Relaxed structures from a DFT study of interstitial C at the metastable form of the coincidence interface of RuAl(110) with O-terminated α-quartz SiO2(0001)

They can include metastable forms and reference structures, such as a clean host or a free molecule. Learned potentials proposed many of the starting structures, and made any amorphous part.

A periodic cell (Al66CO72Ru66Si30), relaxed in r2SCAN with the first 38 atoms held:
235
Lattice="0 8.4365 0 -14.9137 0 0 -0.3775 -0.368 24.6038" pbc="T T T"
Si -12.149 1.539 21.187
Si -7.109 1.477 21.15
Si -4.589 5.694 21.161
Si -9.642 5.775 21.164
Si -2.191 1.655 21.312
Si -14.53 5.957 21.252
O -5.841 2.028 22.003
O -3.254 6.054 22.018
O -13.243 0.809 22.143
O -10.845 1.827 22.109
O -10.687 4.999 22.146
O -5.65 5.104 22.238
O -13.221 6.101 22.187
O -8.434 6.204 22.179
O -8.008 0.705 22.294
O -0.905 1.721 22.322
O -3.345 1.263 22.426
O -0.666 5.483 22.448
Al -5.066 1.272 23.49
Al -14.29 1.354 23.508
Al -2.251 5.518 23.451
Ru -9.938 3.483 23.61
Ru -6.444 3.463 23.625
Al -11.145 5.762 23.739
Ru -9.379 7.643 23.668
Ru -12.75 7.711 23.694
Ru -3.587 7.673 23.72
Al -10.987 1.09 23.755
Al -8.199 1.656 23.828
Ru -0.695 3.489 23.822
Al -8.128 5.328 23.751
Al -14.022 5.457 23.793
Ru -6.732 7.784 23.785
Al -2.129 1.328 23.922
Ru -3.637 3.45 23.909
Al -5.231 5.747 23.873
Ru -0.716 7.587 23.914
Ru -12.616 3.34 23.998
Ru -6.24 1.721 1.11
Ru -12.251 1.822 1.056
Ru -3.24 5.912 1.121
Ru -9.244 5.962 1.144
Ru -9.263 1.735 1.187
Ru -0.248 1.709 1.207
Ru -3.337 1.764 1.191
Al -7.763 3.847 1.171
Ru -12.219 5.93 1.183
Ru -6.299 5.969 1.186
Ru -0.347 6.009 1.15
Al -10.742 8.055 1.158
Al -4.753 8.059 1.204
Al -1.746 3.822 1.304
Al -13.817 3.899 1.334
Al -10.638 3.881 1.319
Al -4.845 3.871 1.262
Al -13.661 8.066 1.262
Al -7.78 8.073 1.259
Al -1.857 8.109 1.284
Al -13.696 1.739 3.317
Al -7.731 1.724 3.281
Al -1.804 1.735 3.302
Al -10.772 1.751 3.291
Al -4.809 1.752 3.313
Ru -3.294 3.843 3.337
Ru -6.301 3.864 3.319
Al -13.747 5.964 3.307
Al -10.718 5.954 3.303
Al -7.798 5.981 3.297
Al -4.751 5.952 3.273
Al -1.798 5.961 3.32
Ru -12.221 8.062 3.301
Ru -9.275 8.086 3.303
Ru -6.254 8.062 3.312
Ru -3.3 8.071 3.321
Ru -0.3 8.069 3.33
Ru -9.223 3.835 3.353
Ru -0.313 3.843 3.383
Ru -12.229 3.86 3.35
Ru -12.243 1.734 5.424
Ru -3.3 1.746 5.427
Ru -0.31 1.74 5.415
Ru -9.255 1.766 5.41
Ru -6.268 1.755 5.434
Al -4.788 3.856 5.43
Ru -12.244 5.951 5.412
Ru -9.254 5.952 5.434
Ru -6.273 5.967 5.378
Ru -3.279 5.96 5.419
Ru -0.313 5.952 5.445
Al -13.735 8.06 5.436
Al -10.764 8.067 5.397
Al -7.77 8.078 5.39
Al -4.753 8.074 5.408
Al -1.802 8.068 5.433
Al -13.71 3.846 5.473
Al -1.815 3.849 5.472
Al -10.756 3.852 5.479
Al -7.755 3.859 5.479
Al -4.782 5.963 7.44
Al -13.774 1.721 7.526
Al -1.806 1.746 7.488
Al -10.791 1.764 7.499
Al -7.732 1.76 7.507
Al -13.725 5.948 7.529
Al -10.801 5.933 7.493
Al -7.709 5.974 7.496
Ru -12.256 8.063 7.535
Ru -9.308 8.093 7.465
Ru -6.213 8.091 7.464
Ru -3.271 8.072 7.548
Al -4.763 1.759 7.594
Ru -12.253 3.827 7.62
Ru -0.298 3.841 7.552
Ru -6.273 3.86 7.584
Ru -3.325 3.851 7.554
Al -1.81 5.953 7.597
Ru -0.338 8.048 7.551
Ru -9.2 3.859 7.655
Al -7.734 8.074 9.319
Al -1.811 3.96 9.499
Ru -9.328 6.163 9.511
Ru -9.333 1.641 9.571
Al -13.759 8.05 9.551
Al -4.725 8.171 9.605
Ru -12.312 1.732 9.724
Al -13.809 3.795 9.695
Al -10.632 3.841 9.715
Al -4.835 3.777 9.686
Ru -3.447 5.949 9.703
Ru -6.115 6.012 9.674
Al -1.824 7.964 9.667
Al -10.971 8.069 9.701
Ru -6.313 1.722 9.76
Ru -0.427 1.717 9.793
Ru -3.147 1.773 9.78
Ru -12.262 5.902 9.81
Ru -0.234 5.941 9.787
Ru -7.746 3.946 9.893
C -9.006 4.81 10.997
Ru -9.128 8.027 11.529
Ru -6.83 8.196 11.531
Al -7.985 2.155 11.625
Ru -10.815 1.641 11.718
Ru -12.131 3.59 11.667
Al -1.881 5.733 11.684
Al -4.661 1.656 11.78
Ru -10.459 5.667 11.793
Al -13.85 1.289 11.88
Al -1.268 2.717 11.857
Al -6.761 5.505 12.025
Al -13.379 6.346 12.093
O -2.131 4.114 12.688
O -4.915 0.216 12.79
O -14.318 8.112 12.773
O -13.498 4.718 12.946
O -4.413 2.859 13
O -1.684 6.777 13.043
O -10.278 0.244 13.079
O -14.802 2.452 13.115
O -8.865 2.496 13.106
O -11.928 6.669 13.14
O -7.022 4.265 13.182
O -6.603 6.819 13.23
Si -3.352 3.725 13.781
Si -0.692 7.76 13.795
Si -13.952 3.578 14.002
Si -8.224 3.648 14.031
Si -5.764 7.981 13.994
Si -11.171 7.75 14.063
O -1.562 0.576 14.372
O -4.047 5.025 14.421
O -9.391 4.711 14.475
O -6.791 0.607 14.651
O -12.231 0.272 14.815
O -12.769 2.836 14.849
O -2.604 2.906 14.955
O -14.88 4.376 15.054
O -14.915 7.048 15.075
O -10.175 7.094 15.155
O -4.856 7.374 15.179
O -7.586 3.048 15.394
Si -2.003 1.559 15.589
Si -12.195 1.592 15.741
Si -9.544 5.728 15.736
Si -4.385 5.929 15.718
Si -7.03 1.622 15.881
Si -14.553 5.722 15.897
O -10.685 1.833 16.279
O -12.991 5.8 16.291
O -0.687 1.926 16.442
O -8.087 5.955 16.388
O -3.019 6.127 16.55
O -3.103 0.953 16.611
O -5.62 1.839 16.632
O -5.539 5.287 16.666
O -8.164 1.018 16.856
O -10.538 5.164 16.891
O -13.141 1.305 17.021
O -0.505 5.627 17.245
Si -9.624 1.388 17.438
Si -6.953 5.488 17.446
Si -4.417 1.24 17.515
Si -11.994 5.474 17.523
Si -14.62 1.477 17.633
Si -2.035 5.67 17.731
O -4.852 -0.151 18.198
O -10.085 0.029 18.175
O -7.37 4.123 18.216
O -2.439 4.205 18.25
O -15.159 0.096 18.274
O -12.53 4.177 18.321
O -9.521 2.615 18.487
O -11.977 6.718 18.557
O -6.841 6.651 18.564
O -4.133 2.297 18.708
O -14.587 2.6 18.795
O -2.093 6.732 18.946
Si -8.48 3.573 19.269
Si -5.901 7.731 19.295
Si -11.046 7.818 19.291
Si -3.389 3.551 19.368
Si -13.548 3.646 19.455
Si -1.112 7.893 19.474
O -6.777 0.493 19.916
O -11.928 0.574 19.914
O -4.412 4.651 19.935
O -9.246 4.83 19.919
O -14.41 4.851 20.097
O -2.059 0.559 20.162
O -7.828 2.755 20.487
O -10.232 7.126 20.497
O -5.104 7.076 20.522
O -12.727 2.947 20.645
O -2.489 3.074 20.634
O -15.02 7.336 20.604

A periodic cell (Al66O72Ru66Si30), relaxed in r2SCAN with the first 38 atoms held:
234
Lattice="0 8.4365 0 -14.9137 0 0 -0.3775 -0.368 24.6038" pbc="T T T"
Si -12.149 1.539 21.187
Si -7.109 1.477 21.15
Si -4.589 5.694 21.161
Si -9.642 5.775 21.164
Si -2.191 1.655 21.312
Si -14.53 5.957 21.252
O -5.841 2.028 22.003
O -3.254 6.054 22.018
O -13.243 0.809 22.143
O -10.845 1.827 22.109
O -10.687 4.999 22.146
O -5.65 5.104 22.238
O -13.221 6.101 22.187
O -8.434 6.204 22.179
O -8.008 0.705 22.294
O -0.905 1.721 22.322
O -3.345 1.263 22.426
O -0.666 5.483 22.448
Al -5.066 1.272 23.49
Al -14.29 1.354 23.508
Al -2.251 5.518 23.451
Ru -9.938 3.483 23.61
Ru -6.444 3.463 23.625
Al -11.145 5.762 23.739
Ru -9.379 7.643 23.668
Ru -12.75 7.711 23.694
Ru -3.587 7.673 23.72
Al -10.987 1.09 23.755
Al -8.199 1.656 23.828
Ru -0.695 3.489 23.822
Al -8.128 5.328 23.751
Al -14.022 5.457 23.793
Ru -6.732 7.784 23.785
Al -2.129 1.328 23.922
Ru -3.637 3.45 23.909
Al -5.231 5.747 23.873
Ru -0.716 7.587 23.914
Ru -12.616 3.34 23.998
Ru -6.24 1.719 1.112
Ru -12.247 1.819 1.06
Ru -3.239 5.912 1.118
Ru -9.243 5.961 1.142
Ru -9.26 1.731 1.189
Ru -0.244 1.706 1.208
Ru -3.334 1.762 1.194
Al -7.762 3.845 1.171
Ru -12.217 5.929 1.183
Ru -6.297 5.968 1.185
Ru -0.342 6.01 1.15
Al -10.741 8.054 1.161
Al -4.753 8.058 1.206
Al -1.741 3.821 1.302
Al -13.816 3.896 1.332
Al -10.635 3.878 1.318
Al -4.843 3.868 1.26
Al -13.655 8.065 1.266
Al -7.778 8.07 1.262
Al -1.854 8.108 1.285
Al -13.688 1.734 3.327
Al -10.766 1.747 3.305
Al -7.732 1.719 3.297
Al -4.807 1.747 3.318
Al -1.794 1.731 3.309
Ru -9.219 3.83 3.348
Ru -3.285 3.838 3.33
Ru -12.23 3.853 3.346
Ru -6.295 3.858 3.314
Al -10.718 5.948 3.302
Al -4.744 5.949 3.269
Al -13.736 5.962 3.31
Al -7.794 5.976 3.299
Al -1.796 5.96 3.31
Ru -12.212 8.059 3.31
Ru -9.272 8.079 3.309
Ru -6.254 8.058 3.317
Ru -3.296 8.07 3.321
Ru -0.292 8.067 3.331
Ru -0.307 3.84 3.384
Ru -12.235 1.726 5.45
Ru -3.293 1.74 5.427
Ru -0.293 1.736 5.428
Ru -9.255 1.751 5.436
Al -10.77 3.839 5.449
Al -4.766 3.85 5.406
Ru -9.256 5.936 5.437
Ru -0.316 5.948 5.428
Ru -12.229 5.952 5.418
Ru -6.26 5.955 5.375
Ru -3.266 5.957 5.413
Al -13.725 8.055 5.441
Al -10.747 8.061 5.423
Al -7.774 8.069 5.402
Al -4.749 8.069 5.414
Al -1.795 8.07 5.429
Ru -6.259 1.751 5.45
Al -13.698 3.843 5.475
Al -7.743 3.845 5.459
Al -1.808 3.84 5.473
Al -4.76 5.969 7.427
Al -10.769 1.735 7.549
Al -7.741 1.729 7.525
Al -1.804 1.749 7.488
Al -10.752 5.939 7.526
Al -13.75 5.95 7.481
Al -7.705 5.967 7.463
Ru -9.291 8.048 7.523
Ru -6.216 8.082 7.474
Ru -3.257 8.068 7.549
Ru -0.333 8.054 7.549
Al -13.743 1.726 7.561
Al -4.747 1.74 7.602
Ru -12.226 3.845 7.635
Ru -9.226 3.836 7.584
Ru -6.243 3.841 7.58
Ru -3.324 3.847 7.554
Ru -0.287 3.838 7.557
Al -1.798 5.949 7.594
Ru -12.243 8.044 7.56
Al -7.739 8.061 9.352
Al -1.803 3.966 9.498
Al -13.759 8.079 9.54
Ru -7.75 3.956 9.646
Ru -6.117 6.012 9.633
Al -4.715 8.163 9.605
Ru -9.28 1.684 9.673
Al -13.793 3.754 9.707
Al -10.588 3.805 9.7
Al -4.821 3.781 9.715
Ru -12.319 5.892 9.72
Ru -9.177 5.976 9.705
Ru -3.433 5.952 9.696
Al -10.874 8.04 9.669
Al -1.806 7.954 9.67
Ru -12.272 1.716 9.804
Ru -6.295 1.714 9.79
Ru -0.437 1.721 9.78
Ru -3.146 1.769 9.797
Ru -0.196 5.938 9.82
Ru -10.713 5.858 11.548
Ru -6.846 8.225 11.544
Ru -9.154 8.022 11.572
Al -7.825 2.474 11.669
Ru -12.048 3.731 11.7
Al -1.877 5.732 11.694
Al -13.881 1.274 11.843
Al -4.654 1.628 11.802
Ru -10.748 1.752 11.796
Al -1.299 2.705 11.843
Al -6.996 5.616 11.89
Al -13.491 6.373 12.089
O -2.162 4.096 12.692
O -4.95 0.162 12.782
O -7.317 4.136 12.8
O -14.374 8.119 12.773
O -4.449 2.819 13.049
O -13.502 4.742 12.958
O -10.275 0.275 13.107
O -8.967 2.424 13.082
O -14.784 2.465 13.08
O -12.005 6.758 13.089
O -1.728 6.768 13.073
O -6.641 6.722 13.257
Si -3.377 3.711 13.792
Si -0.735 7.765 13.805
Si -13.972 3.593 13.998
Si -8.338 3.608 13.975
Si -11.204 7.775 14.046
Si -5.802 7.915 13.981
O -1.587 0.597 14.37
O -4.085 5.006 14.426
O -9.415 4.682 14.506
O -6.824 0.55 14.641
O -12.251 0.288 14.824
O -12.793 2.85 14.848
O -2.618 2.921 14.979
O -14.908 4.387 15.044
O -14.945 7.061 15.085
O -10.222 7.067 15.122
O -7.467 3.068 15.22
O -4.875 7.358 15.176
Si -2.02 1.568 15.6
Si -12.223 1.61 15.744
Si -9.572 5.732 15.741
Si -4.404 5.917 15.721
Si -7.019 1.632 15.817
Si -14.577 5.728 15.896
O -10.714 1.868 16.279
O -13.013 5.806 16.287
O -0.701 1.931 16.449
O -8.112 5.972 16.382
O -3.115 0.947 16.618
O -5.624 1.838 16.594
O -3.038 6.117 16.551
O -5.564 5.285 16.668
O -8.193 1.126 16.797
O -10.559 5.167 16.896
O -13.158 1.317 17.028
O -0.522 5.621 17.246
Si -9.647 1.418 17.429
Si -6.979 5.493 17.442
Si -4.438 1.239 17.504
Si -12.017 5.483 17.522
Si -14.637 1.478 17.641
Si -2.051 5.663 17.733
O -10.079 0.038 18.15
O -4.884 -0.151 18.181
O -7.408 4.115 18.183
O -2.456 4.196 18.245
O -15.174 0.091 18.271
O -12.553 4.185 18.318
O -9.554 2.617 18.506
O -11.982 6.733 18.547
O -6.863 6.645 18.57
O -4.164 2.298 18.698
O -14.602 2.595 18.807
O -2.106 6.727 18.947
Si -8.492 3.57 19.267
Si -5.915 7.725 19.293
Si -11.036 7.826 19.278
Si -3.406 3.543 19.364
Si -13.559 3.643 19.459
Si -1.122 7.887 19.474
O -6.786 0.487 19.917
O -11.914 0.581 19.91
O -4.421 4.647 19.936
O -9.245 4.83 19.921
O -14.418 4.848 20.1
O -2.065 0.555 20.164
O -7.82 2.754 20.474
O -10.221 7.124 20.478
O -5.103 7.072 20.511
O -12.726 2.946 20.64
O -2.499 3.067 20.623
O -15.023 7.333 20.597

A periodic cell (Al66CO72Ru66Si30), relaxed in r2SCAN with the first 38 atoms held:
235
Lattice="0 8.4365 0 -14.9137 0 0 -0.3775 -0.368 24.6038" pbc="T T T"
Si -12.149 1.539 21.187
Si -7.109 1.477 21.15
Si -4.589 5.694 21.161
Si -9.642 5.775 21.164
Si -2.191 1.655 21.312
Si -14.53 5.957 21.252
O -5.841 2.028 22.003
O -3.254 6.054 22.018
O -13.243 0.809 22.143
O -10.845 1.827 22.109
O -10.687 4.999 22.146
O -5.65 5.104 22.238
O -13.221 6.101 22.187
O -8.434 6.204 22.179
O -8.008 0.705 22.294
O -0.905 1.721 22.322
O -3.345 1.263 22.426
O -0.666 5.483 22.448
Al -5.066 1.272 23.49
Al -14.29 1.354 23.508
Al -2.251 5.518 23.451
Ru -9.938 3.483 23.61
Ru -6.444 3.463 23.625
Al -11.145 5.762 23.739
Ru -9.379 7.643 23.668
Ru -12.75 7.711 23.694
Ru -3.587 7.673 23.72
Al -10.987 1.09 23.755
Al -8.199 1.656 23.828
Ru -0.695 3.489 23.822
Al -8.128 5.328 23.751
Al -14.022 5.457 23.793
Ru -6.732 7.784 23.785
Al -2.129 1.328 23.922
Ru -3.637 3.45 23.909
Al -5.231 5.747 23.873
Ru -0.716 7.587 23.914
Ru -12.616 3.34 23.998
Ru -6.235 1.718 1.111
Ru -12.242 1.819 1.06
Ru -3.234 5.912 1.117
Ru -9.238 5.961 1.142
Ru -9.255 1.731 1.188
Ru -0.239 1.707 1.205
Ru -3.331 1.763 1.193
Al -7.756 3.845 1.17
Ru -12.211 5.93 1.182
Ru -6.294 5.968 1.185
Ru -0.337 6.01 1.15
Al -10.735 8.054 1.16
Al -4.747 8.057 1.206
Al -1.735 3.821 1.299
Al -13.809 3.897 1.329
Al -10.629 3.878 1.316
Al -4.839 3.868 1.258
Al -13.649 8.065 1.264
Al -7.773 8.07 1.262
Al -1.85 8.108 1.285
Al -13.677 1.735 3.323
Al -10.753 1.747 3.302
Al -7.722 1.718 3.297
Al -4.797 1.746 3.317
Al -1.782 1.73 3.303
Ru -9.208 3.83 3.347
Ru -3.274 3.838 3.323
Ru -12.216 3.854 3.343
Ru -6.287 3.855 3.312
Al -10.709 5.949 3.302
Al -4.737 5.947 3.267
Al -13.723 5.962 3.308
Al -7.782 5.975 3.301
Al -1.783 5.96 3.308
Ru -12.202 8.06 3.308
Ru -9.26 8.079 3.308
Ru -6.244 8.058 3.317
Ru -3.288 8.068 3.32
Ru -0.279 8.068 3.328
Ru -0.294 3.841 3.378
Ru -12.215 1.729 5.442
Ru -9.24 1.747 5.436
Ru -3.27 1.737 5.418
Ru -0.279 1.738 5.42
Al -4.75 3.847 5.396
Ru -9.245 5.941 5.433
Ru -12.215 5.951 5.421
Ru -6.243 5.951 5.38
Ru -3.251 5.957 5.406
Ru -0.295 5.95 5.427
Al -13.704 8.058 5.442
Al -10.736 8.061 5.421
Al -7.756 8.066 5.409
Al -4.741 8.069 5.416
Al -1.773 8.069 5.421
Ru -6.246 1.744 5.451
Al -13.682 3.845 5.465
Al -10.747 3.842 5.452
Al -7.731 3.843 5.456
Al -1.79 3.842 5.461
Al -4.75 5.963 7.425
Al -13.724 1.726 7.538
Al -7.733 1.722 7.521
Al -1.778 1.749 7.491
Ru -3.298 3.845 7.539
Ru -0.265 3.844 7.542
Al -10.742 5.935 7.53
Al -13.723 5.958 7.501
Al -7.694 5.954 7.451
Ru -9.277 8.042 7.527
Ru -6.2 8.075 7.499
Ru -3.233 8.068 7.534
Ru -0.312 8.055 7.543
Al -10.743 1.735 7.552
Al -4.715 1.733 7.574
Ru -12.214 3.842 7.621
Ru -9.203 3.831 7.587
Ru -6.212 3.817 7.57
Al -1.778 5.951 7.578
Ru -12.216 8.055 7.562
Al -7.735 8.007 9.345
Al -1.772 3.963 9.485
Al -13.728 8.062 9.536
Ru -7.664 4.084 9.64
Al -4.649 8.212 9.586
Ru -9.2 1.704 9.698
Al -13.771 3.795 9.691
Al -10.599 3.788 9.668
Al -4.749 3.774 9.705
Ru -12.269 5.911 9.74
Ru -9.235 5.961 9.706
Ru -6.072 6.015 9.665
Ru -3.417 5.958 9.666
Al -1.784 7.983 9.659
Al -10.826 8.074 9.703
Ru -12.263 1.722 9.77
Ru -0.355 1.728 9.757
Ru -6.29 1.757 9.789
Ru -3.109 1.787 9.813
Ru -0.212 5.954 9.809
C -7.694 0.923 11.023
Ru -6.435 7.974 11.473
Ru -9.132 7.991 11.578
Al -8.017 2.842 11.689
Ru -12.032 3.788 11.709
Al -1.889 5.717 11.689
Ru -10.701 5.772 11.652
Al -4.514 1.619 11.813
Ru -10.855 1.753 11.815
Al -1.348 2.659 11.808
Al -13.857 1.267 11.851
Al -7.605 5.785 11.936
Al -13.517 6.373 12.06
O -2.179 4.083 12.68
O -4.895 0.174 12.838
O -14.389 8.112 12.764
O -7.528 4.264 12.898
O -13.548 4.724 12.921
O -10.313 0.244 13.076
O -14.806 2.447 13.064
O -9.114 2.488 13.094
O -4.488 2.83 13.06
O -12.036 6.733 13.099
O -1.741 6.759 13.067
O -6.614 6.742 13.206
Si -3.392 3.717 13.785
Si -0.748 7.758 13.798
Si -14.005 3.582 13.979
Si -11.232 7.762 14.044
Si -5.814 7.917 14.01
Si -8.496 3.611 14.069
O -1.604 0.585 14.371
O -4.082 5.016 14.435
O -6.853 0.564 14.613
O -9.576 4.639 14.654
O -12.276 0.29 14.811
O -12.82 2.849 14.835
O -2.634 2.916 14.967
O -14.923 4.388 15.032
O -14.953 7.058 15.079
O -10.256 7.087 15.15
O -7.554 3.043 15.241
O -4.928 7.346 15.217
Si -2.041 1.565 15.594
Si -12.248 1.611 15.732
Si -4.426 5.902 15.737
Si -7.063 1.615 15.82
Si -9.627 5.768 15.82
Si -14.592 5.725 15.89
O -10.738 1.867 16.273
O -13.03 5.802 16.302
O -8.127 5.985 16.381
O -0.73 1.93 16.455
O -3.149 0.949 16.601
O -5.665 1.826 16.588
O -3.07 6.123 16.574
O -5.59 5.255 16.669
O -8.227 1.076 16.794
O -13.182 1.32 17.018
O -10.574 5.258 17.024
O -0.544 5.617 17.236
Si -9.681 1.39 17.425
Si -7.001 5.485 17.444
Si -4.467 1.239 17.496
Si -14.659 1.471 17.639
Si -12.072 5.506 17.573
Si -2.067 5.658 17.739
O -10.135 0.003 18.122
O -4.905 -0.153 18.175
O -7.447 4.104 18.167
O -2.468 4.187 18.241
O -15.19 0.079 18.261
O -12.586 4.179 18.329
O -9.568 2.582 18.512
O -6.869 6.628 18.578
O -12.085 6.747 18.608
O -4.19 2.301 18.686
O -14.622 2.576 18.818
O -2.11 6.715 18.96
Si -8.515 3.554 19.266
Si -5.924 7.718 19.295
Si -11.071 7.816 19.284
Si -3.421 3.537 19.36
Si -13.585 3.63 19.472
Si -1.127 7.88 19.476
O -6.796 0.479 19.92
O -11.913 0.597 19.906
O -4.428 4.647 19.934
O -9.257 4.815 19.927
O -14.443 4.838 20.107
O -2.065 0.551 20.166
O -7.819 2.749 20.467
O -10.228 7.116 20.464
O -5.101 7.072 20.507
O -2.511 3.06 20.616
O -15.018 7.333 20.594
O -12.741 2.944 20.651

A periodic cell (Al66CO72Ru66Si30, net moment 0.2 μB), relaxed in r2SCAN with the first 38 atoms held:
235
Lattice="0 8.4365 0 -14.9137 0 0 -0.3775 -0.368 24.6038" pbc="T T T"
Si -12.149 1.539 21.187
Si -7.109 1.477 21.15
Si -4.589 5.694 21.161
Si -9.642 5.775 21.164
Si -2.191 1.655 21.312
Si -14.53 5.957 21.252
O -5.841 2.028 22.003
O -3.254 6.054 22.018
O -13.243 0.809 22.143
O -10.845 1.827 22.109
O -10.687 4.999 22.146
O -5.65 5.104 22.238
O -13.221 6.101 22.187
O -8.434 6.204 22.179
O -8.008 0.705 22.294
O -0.905 1.721 22.322
O -3.345 1.263 22.426
O -0.666 5.483 22.448
Al -5.066 1.272 23.49
Al -14.29 1.354 23.508
Al -2.251 5.518 23.451
Ru -9.938 3.483 23.61
Ru -6.444 3.463 23.625
Al -11.145 5.762 23.739
Ru -9.379 7.643 23.668
Ru -12.75 7.711 23.694
Ru -3.587 7.673 23.72
Al -10.987 1.09 23.755
Al -8.199 1.656 23.828
Ru -0.695 3.489 23.822
Al -8.128 5.328 23.751
Al -14.022 5.457 23.793
Ru -6.732 7.784 23.785
Al -2.129 1.328 23.922
Ru -3.637 3.45 23.909
Al -5.231 5.747 23.873
Ru -0.716 7.587 23.914
Ru -12.616 3.34 23.998
Ru -6.231 1.72 1.109
Ru -12.241 1.821 1.062
Ru -3.231 5.913 1.114
Ru -9.238 5.961 1.142
Ru -9.252 1.73 1.188
Ru -0.24 1.706 1.208
Ru -3.328 1.764 1.192
Al -7.754 3.846 1.168
Ru -12.211 5.908 1.171
Ru -6.292 5.97 1.184
Ru -0.333 6.011 1.151
Al -10.735 8.053 1.157
Al -4.744 8.058 1.202
Al -1.73 3.822 1.303
Al -13.826 3.891 1.343
Al -10.616 3.871 1.322
Al -4.837 3.871 1.258
Al -13.646 8.065 1.263
Al -7.773 8.07 1.262
Al -1.846 8.109 1.285
Al -13.673 1.739 3.335
Al -7.716 1.721 3.291
Al -1.777 1.732 3.311
Al -10.755 1.752 3.309
Al -4.791 1.752 3.313
Ru -9.202 3.834 3.35
Ru -3.268 3.842 3.322
Ru -12.215 3.856 3.342
Ru -6.283 3.862 3.31
Al -13.717 5.963 3.315
Al -10.71 5.95 3.305
Al -7.782 5.982 3.296
Al -4.729 5.951 3.263
Al -1.78 5.966 3.307
Ru -12.199 8.063 3.305
Ru -9.262 8.081 3.306
Ru -6.237 8.062 3.31
Ru -3.283 8.073 3.316
Ru -0.273 8.07 3.33
Ru -0.295 3.844 3.392
Ru -3.27 1.746 5.422
Ru -0.27 1.744 5.433
Ru -9.232 1.76 5.425
Ru -6.237 1.758 5.44
Al -4.741 3.856 5.391
Ru -9.237 5.942 5.435
Ru -12.208 5.961 5.432
Ru -6.239 5.958 5.366
Ru -3.244 5.965 5.405
Ru -0.293 5.955 5.428
Al -13.697 8.064 5.444
Al -10.738 8.069 5.42
Al -7.748 8.076 5.387
Al -4.728 8.077 5.405
Al -1.769 8.078 5.42
Ru -12.212 1.737 5.465
Al -10.751 3.847 5.453
Al -1.79 3.847 5.47
Al -13.666 3.851 5.481
Al -7.726 3.852 5.458
Al -4.738 5.983 7.414
Al -7.713 1.741 7.513
Al -1.783 1.758 7.489
Ru -3.302 3.859 7.544
Al -13.732 5.961 7.494
Al -10.726 5.951 7.54
Al -7.672 5.978 7.454
Ru -9.256 8.057 7.492
Ru -6.185 8.095 7.463
Ru -3.227 8.079 7.537
Ru -0.309 8.062 7.546
Al -13.717 1.736 7.582
Al -10.706 1.746 7.551
Al -4.715 1.748 7.591
Ru -6.205 3.848 7.561
Ru -0.265 3.847 7.552
Ru -9.198 3.854 7.595
Al -1.771 5.959 7.587
Ru -12.218 8.063 7.579
Ru -12.191 3.853 7.656
Al -7.711 8.077 9.324
Al -1.787 3.984 9.484
Ru -7.66 3.974 9.62
Ru -6.083 6.027 9.639
Al -13.754 8.097 9.551
Al -10.782 8.055 9.614
Al -4.673 8.18 9.595
Ru -9.204 1.727 9.681
Al -13.793 3.759 9.68
Al -4.769 3.795 9.718
Ru -12.318 5.904 9.734
Ru -9.116 5.996 9.683
Ru -3.417 5.973 9.671
Al -1.783 7.969 9.664
Ru -12.195 1.719 9.806
Ru -6.241 1.729 9.775
Ru -0.416 1.721 9.772
Ru -3.125 1.793 9.824
Al -10.538 3.845 9.755
Ru -0.197 5.95 9.859
Ru -6.806 -0.164 11.517
Ru -10.692 5.994 11.544
Ru -12.158 3.75 11.643
Ru -9.095 8.019 11.567
Al -7.709 2.512 11.674
Al -1.952 5.733 11.716
Al -4.613 1.629 11.819
C -12.385 1.775 11.807
Al -1.488 2.699 11.804
Ru -10.518 1.79 11.89
Al -7.158 5.721 11.881
Al -14.229 1.169 11.97
Al -13.588 6.361 12.112
O -2.283 4.108 12.684
O -4.95 0.146 12.772
O -7.344 4.187 12.764
O -14.547 8.03 12.86
O -13.562 4.72 12.97
O -12.071 6.82 13.048
O -8.857 2.385 13.109
O -15 2.476 13.119
O -4.532 2.802 13.099
O -1.89 6.711 13.15
O -10.158 0.21 13.177
O -6.681 6.753 13.281
Si -3.458 3.715 13.818
Si -0.9 7.694 13.898
Si -14.096 3.57 13.992
Si -8.302 3.631 13.978
Si -11.222 7.775 14.037
Si -5.811 7.927 13.987
O -1.717 0.557 14.424
O -9.427 4.646 14.517
O -4.167 4.999 14.462
O -6.801 0.593 14.645
O -12.259 0.303 14.802
O -12.91 2.824 14.83
O -2.673 2.928 14.994
O -14.989 4.396 15.051
O -10.321 7 15.137
O -7.405 3.121 15.212
O -15.081 7.041 15.184
O -4.883 7.377 15.186
Si -2.089 1.578 15.63
Si -12.289 1.614 15.731
Si -4.439 5.934 15.746
Si -7.032 1.665 15.819
Si -9.621 5.695 15.752
Si -14.639 5.701 15.943
O -10.793 1.909 16.288
O -13.068 5.798 16.301
O -8.168 5.969 16.401
O -0.751 1.935 16.455
O -3.058 6.112 16.564
O -3.165 0.974 16.671
O -8.265 1.173 16.732
O -5.679 1.851 16.666
O -5.603 5.326 16.701
O -10.606 5.114 16.899
O -13.216 1.285 17.012
O -0.553 5.552 17.309
Si -9.704 1.436 17.409
Si -12.057 5.465 17.525
Si -7.028 5.496 17.458
Si -4.491 1.23 17.553
Si -14.687 1.46 17.639
Si -2.095 5.631 17.756
O -10.114 0.04 18.117
O -4.93 -0.187 18.177
O -7.442 4.101 18.174
O -2.528 4.158 18.231
O -0.317 0.068 18.254
O -12.6 4.167 18.314
O -9.584 2.605 18.519
O -11.992 6.716 18.549
O -6.925 6.631 18.606
O -4.22 2.255 18.778
O -14.63 2.562 18.823
O -2.141 6.693 18.976
Si -8.515 3.556 19.27
Si -5.95 7.704 19.304
Si -11.044 7.819 19.267
Si -3.443 3.518 19.384
Si -13.591 3.623 19.464
Si -1.152 7.864 19.477
O -6.801 0.483 19.92
O -11.914 0.574 19.913
O -4.441 4.64 19.945
O -9.258 4.819 19.927
O -14.438 4.831 20.114
O -2.077 0.543 20.173
O -7.825 2.75 20.473
O -10.213 7.122 20.461
O -5.117 7.067 20.514
O -12.738 2.939 20.64
O -2.501 3.068 20.627
O -15.027 7.325 20.585
